Relaxed crystal structures

Li2SiP2 (I-42d), relaxed in HSE06:
{"group": "I-42d", "cell": {"a": 6.219, "c": 8.977}, "sites": [["Li", "8d", 0.4139, 0.25, 0.125], ["Si", "4a", 0, 0, 0], ["P", "8d", 0.8093, 0.25, 0.125]]}

Mg2BeP2 (I-42d), relaxed in HSE06:
{"group": "I-42d", "cell": {"a": 5.522, "c": 10.434}, "sites": [["Mg", "8d", 0.3298, 0.25, 0.125], ["Be", "4a", 0, 0, 0], ["P", "8d", 0.7941, 0.25, 0.125]]}

Ca2BeP2 (I-42d), relaxed in HSE06:
{"group": "I-42d", "cell": {"a": 5.909, "c": 11.294}, "sites": [["Ca", "8d", 0.3195, 0.25, 0.125], ["Be", "4a", 0, 0, 0], ["P", "8d", 0.8149, 0.25, 0.125]]}

Li2GeP2 (I-42d), relaxed in HSE06:
{"group": "I-42d", "cell": {"a": 6.391, "c": 9.006}, "sites": [["Li", "8d", 0.4142, 0.25, 0.125], ["Ge", "4a", 0, 0, 0], ["P", "8d", 0.8015, 0.25, 0.125]]}

Ba2ZnP2 (Ibam), relaxed in HSE06:
{"group": "Ibam", "cell": {"a": 6.785, "b": 13.176, "c": 6.4}, "sites": [["Ba", "8j", 0.1937, 0.3604, 0], ["Zn", "4a", 0, 0, 0.25], ["P", "8j", 0.1987, 0.1055, 0]]}

Li2SiP2 (Cc), relaxed in HSE06:
{"group": "Cc", "cell": {"a": 9.028, "b": 8.835, "c": 6.274, "beta": 137}, "sites": [["Li", "4a", 0.375, 0.9298, 0.5], ["Li", "4a", 0.7403, 0.7569, 0.2121], ["Si", "4a", 0.8936, 0.8779, 0.7845], ["P", "4a", 0.5403, 0.1571, 0.8309], ["P", "4a", 0.49, 0.5979, 0.73]]}
